Relaxed structures from a DFT study of these cases:
- Al (Fm-3m)
- pseudomorphic Al on Mo(100)

They can include metastable forms and reference structures, such as a clean host or a free molecule. Learned potentials proposed many of the starting structures, and made any amorphous part.

A clean slab (Mo10, net moment 0.7 μB), relaxed in r2SCAN+rVV10 with the first 2 atoms held:
10
Lattice="3.1433 0 0 0 3.1433 0 0 0 36.1" pbc="T T F"
Mo 0 0 2
Mo 1.572 1.572 3.572
Mo 0 0 5.135
Mo 1.572 1.572 6.701
Mo 0 0 8.293
Mo 1.572 1.572 9.836
Mo 0 0 11.437
Mo 1.572 1.572 12.973
Mo 0 0 14.607
Mo 1.572 1.572 15.979

Whole layers (AlMo10, net moment 0.8 μB), relaxed in r2SCAN+rVV10 with the first 2 atoms held:
11
Lattice="3.1433 0 0 0 3.1433 0 0 0 36.1" pbc="T T F"
Mo 0 0 2
Mo 1.572 1.572 3.572
Mo 0 0 5.143
Mo 1.572 1.572 6.693
Mo 0 0 8.294
Mo 1.572 1.572 9.833
Mo 0 0 11.455
Mo 1.572 1.572 12.967
Mo 0 0 14.587
Mo 1.572 1.572 16.086
Al 0 0 17.505

A clean slab (Mo10), relaxed in PBEsol with the first 2 atoms held:
10
Lattice="3.1296 0 0 0 3.1296 0 0 0 35.9426" pbc="T T F"
Mo 0 0 1.991
Mo 1.565 1.565 3.556
Mo 0 0 5.106
Mo 1.565 1.565 6.669
Mo 0 0 8.251
Mo 1.565 1.565 9.788
Mo 0 0 11.379
Mo 1.565 1.565 12.918
Mo 0 0 14.536
Mo 1.565 1.565 15.905

Whole layers (AlMo10), relaxed in PBEsol with the first 2 atoms held:
11
Lattice="3.1296 0 0 0 3.1296 0 0 0 35.9426" pbc="T T F"
Mo 0 0 1.991
Mo 1.565 1.565 3.556
Mo 0 0 5.116
Mo 1.565 1.565 6.661
Mo 0 0 8.251
Mo 1.565 1.565 9.784
Mo 0 0 11.399
Mo 1.565 1.565 12.906
Mo 0 0 14.515
Mo 1.565 1.565 16.009
Al 0 0 17.436

A clean slab (Mo10), relaxed in rev-vdW-DF2 with the first 2 atoms held:
10
Lattice="3.1486 0 0 0 3.1486 0 0 0 36.161" pbc="T T F"
Mo 0 0 2.003
Mo 1.574 1.574 3.578
Mo 0 0 5.142
Mo 1.574 1.574 6.71
Mo 0 0 8.304
Mo 1.574 1.574 9.848
Mo 0 0 11.453
Mo 1.574 1.574 12.995
Mo 0 0 14.628
Mo 1.574 1.574 16.007

Whole layers (AlMo10), relaxed in rev-vdW-DF2 with the first 2 atoms held:
11
Lattice="3.1486 0 0 0 3.1486 0 0 0 36.161" pbc="T T F"
Mo 0 0 2.003
Mo 1.574 1.574 3.578
Mo 0 0 5.151
Mo 1.574 1.574 6.702
Mo 0 0 8.304
Mo 1.574 1.574 9.843
Mo 0 0 11.471
Mo 1.575 1.575 12.984
Mo 0 0 14.605
Mo 1.575 1.575 16.107
Al 0 0 17.544

A clean slab (Mo10), relaxed in RPBE with the first 2 atoms held:
10
Lattice="3.1749 0 0 0 3.1749 0 0 0 36.4628" pbc="T T F"
Mo 0 0 2.02
Mo 1.587 1.587 3.608
Mo 0 0 5.186
Mo 1.587 1.587 6.766
Mo 0 0 8.374
Mo 1.587 1.587 9.93
Mo 0 0 11.55
Mo 1.587 1.587 13.101
Mo 0 0 14.753
Mo 1.587 1.587 16.136

Whole layers (AlMo10), relaxed in RPBE with the first 2 atoms held:
11
Lattice="3.1749 0 0 0 3.1749 0 0 0 36.4628" pbc="T T F"
Mo 0 0 2.02
Mo 1.587 1.587 3.608
Mo 0 0 5.195
Mo 1.587 1.587 6.758
Mo 0 0 8.374
Mo 1.587 1.587 9.927
Mo 0 0 11.568
Mo 1.587 1.587 13.092
Mo 0 0 14.729
Mo 1.587 1.587 16.241
Al 0 0 17.681

Whole layers (Al2Mo10, net moment 0.8 μB), relaxed in r2SCAN+rVV10 with the first 2 atoms held:
12
Lattice="3.1433 0 0 0 3.1433 0 0 0 36.1" pbc="T T F"
Mo 0 0 2
Mo 1.572 1.572 3.572
Mo 0 0 5.141
Mo 1.572 1.572 6.694
Mo 0 0 8.29
Mo 1.572 1.572 9.829
Mo 0 0 11.45
Mo 1.571 1.571 12.972
Mo 0 0 14.582
Mo 1.571 1.571 16.074
Al 0 0 17.546
Al 1.571 1.571 19.216

Whole layers (Al2Mo10), relaxed in PBEsol with the first 2 atoms held:
12
Lattice="3.1296 0 0 0 3.1296 0 0 0 35.9426" pbc="T T F"
Mo 0 0 1.991
Mo 1.565 1.565 3.556
Mo 0 0 5.113
Mo 1.565 1.565 6.662
Mo 0 0 8.246
Mo 1.565 1.565 9.778
Mo 0 0 11.393
Mo 1.565 1.565 12.909
Mo 0 0 14.504
Mo 1.565 1.565 15.994
Al 0 0 17.469
Al 1.565 1.565 19.17

Whole layers (Al2Mo10), relaxed in rev-vdW-DF2 with the first 2 atoms held:
12
Lattice="3.1486 0 0 0 3.1486 0 0 0 36.161" pbc="T T F"
Mo 0 0 2.003
Mo 1.574 1.574 3.578
Mo 0 0 5.148
Mo 1.574 1.574 6.704
Mo 0 0 8.3
Mo 1.574 1.574 9.838
Mo 0 0 11.467
Mo 1.575 1.575 12.989
Mo 0 0 14.598
Mo 1.575 1.575 16.094
Al 0 0 17.582
Al 1.575 1.575 19.318

Whole layers (Al2Mo10), relaxed in RPBE with the first 2 atoms held:
12
Lattice="3.1749 0 0 0 3.1749 0 0 0 36.4628" pbc="T T F"
Mo 0 0 2.02
Mo 1.587 1.587 3.608
Mo 0 0 5.193
Mo 1.587 1.587 6.76
Mo 0 0 8.371
Mo 1.587 1.587 9.922
Mo 0 0 11.563
Mo 1.588 1.588 13.097
Mo 0 0 14.723
Mo 1.588 1.588 16.228
Al 0 0 17.728
Al 1.588 1.588 19.456

Whole layers (Al3Mo10, net moment 0.8 μB), relaxed in r2SCAN+rVV10 with the first 2 atoms held:
13
Lattice="3.1433 0 0 0 3.1433 0 0 0 36.1" pbc="T T F"
Mo 0 0 2
Mo 1.572 1.572 3.572
Mo 0 0 5.138
Mo 1.572 1.572 6.694
Mo 0.001 0.001 8.291
Mo 1.573 1.573 9.833
Mo 0.001 0.001 11.448
Mo 1.573 1.573 12.976
Mo 0.002 0.002 14.587
Mo 1.573 1.573 16.079
Al 0.002 0.002 17.54
Al 1.573 1.573 19.12
Al 0.002 0.002 20.747

Whole layers (Al3Mo10), relaxed in PBEsol with the first 2 atoms held:
13
Lattice="3.1296 0 0 0 3.1296 0 0 0 35.9426" pbc="T T F"
Mo 0 0 1.991
Mo 1.565 1.565 3.556
Mo 0 0 5.111
Mo 1.565 1.565 6.662
Mo 0 0 8.248
Mo 1.565 1.565 9.785
Mo 0 0 11.392
Mo 1.565 1.565 12.915
Mo 0 0 14.514
Mo 1.565 1.565 16.006
Al 0 0 17.464
Al 1.565 1.565 19.071
Al 0 0 20.736

Whole layers (Al3Mo10), relaxed in rev-vdW-DF2 with the first 2 atoms held:
13
Lattice="3.1486 0 0 0 3.1486 0 0 0 36.161" pbc="T T F"
Mo 0 0 2.003
Mo 1.574 1.574 3.578
Mo 0 0 5.146
Mo 1.574 1.574 6.703
Mo 3.148 3.148 8.301
Mo 1.574 1.574 9.844
Mo 3.148 3.148 11.463
Mo 1.573 1.573 12.993
Mo 3.148 3.148 14.603
Mo 1.573 1.573 16.104
Al 3.147 3.147 17.567
Al 1.573 1.573 19.184
Al 3.147 3.147 20.88

Whole layers (Al3Mo10), relaxed in RPBE with the first 2 atoms held:
13
Lattice="3.1749 0 0 0 3.1749 0 0 0 36.4628" pbc="T T F"
Mo 0 0 2.02
Mo 1.587 1.587 3.608
Mo 3.174 3.174 5.19
Mo 1.586 1.586 6.76
Mo 3.173 3.173 8.371
Mo 1.586 1.586 9.928
Mo 3.173 3.173 11.56
Mo 1.585 1.585 13.102
Mo 3.173 3.173 14.729
Mo 1.585 1.585 16.237
Al 3.173 3.173 17.715
Al 1.586 1.586 19.339
Al 3.173 3.173 21.026

Whole layers (AlMo10, net moment 3.4 μB), relaxed in r2SCAN+rVV10 with the first 2 atoms held:
11
Lattice="3.1433 0 0 0 3.1433 0 0 0 36.1" pbc="T T F"
Mo 0 0 2
Mo 1.572 1.572 3.572
Mo 0 0 5.116
Mo 1.571 1.571 6.707
Mo 3.143 3.143 8.267
Mo 1.571 1.571 9.859
Mo 3.143 3.143 11.403
Mo 1.571 1.571 13.015
Mo 3.142 3.142 14.49
Al 1.571 1.571 16.015
Mo 3.142 3.142 17.51

Whole layers (AlMo10), relaxed in PBEsol with the first 2 atoms held:
11
Lattice="3.1296 0 0 0 3.1296 0 0 0 35.9426" pbc="T T F"
Mo 0 0 1.991
Mo 1.565 1.565 3.556
Mo 0 0 5.091
Mo 1.565 1.565 6.677
Mo 0 0 8.223
Mo 1.565 1.565 9.816
Mo 0 0 11.34
Mo 1.565 1.565 12.964
Mo 0 0 14.427
Al 1.565 1.565 15.938
Mo 0 0 17.401

Whole layers (AlMo10), relaxed in rev-vdW-DF2 with the first 2 atoms held:
11
Lattice="3.1486 0 0 0 3.1486 0 0 0 36.161" pbc="T T F"
Mo 0 0 2.003
Mo 1.574 1.574 3.578
Mo 0 0 5.123
Mo 1.574 1.574 6.72
Mo 0 0 8.274
Mo 1.574 1.574 9.877
Mo 0 0 11.409
Mo 1.575 1.575 13.044
Mo 0 0 14.517
Al 1.575 1.575 16.032
Mo 0 0 17.496

Whole layers (AlMo10, net moment 0.8 μB), relaxed in RPBE with the first 2 atoms held:
11
Lattice="3.1749 0 0 0 3.1749 0 0 0 36.4628" pbc="T T F"
Mo 0 0 2.02
Mo 1.587 1.587 3.608
Mo 0 0 5.168
Mo 1.587 1.587 6.775
Mo 0 0 8.344
Mo 1.587 1.587 9.958
Mo 0 0 11.506
Mo 1.587 1.587 13.152
Mo 0 0 14.632
Al 1.587 1.587 16.168
Mo 0 0 17.658
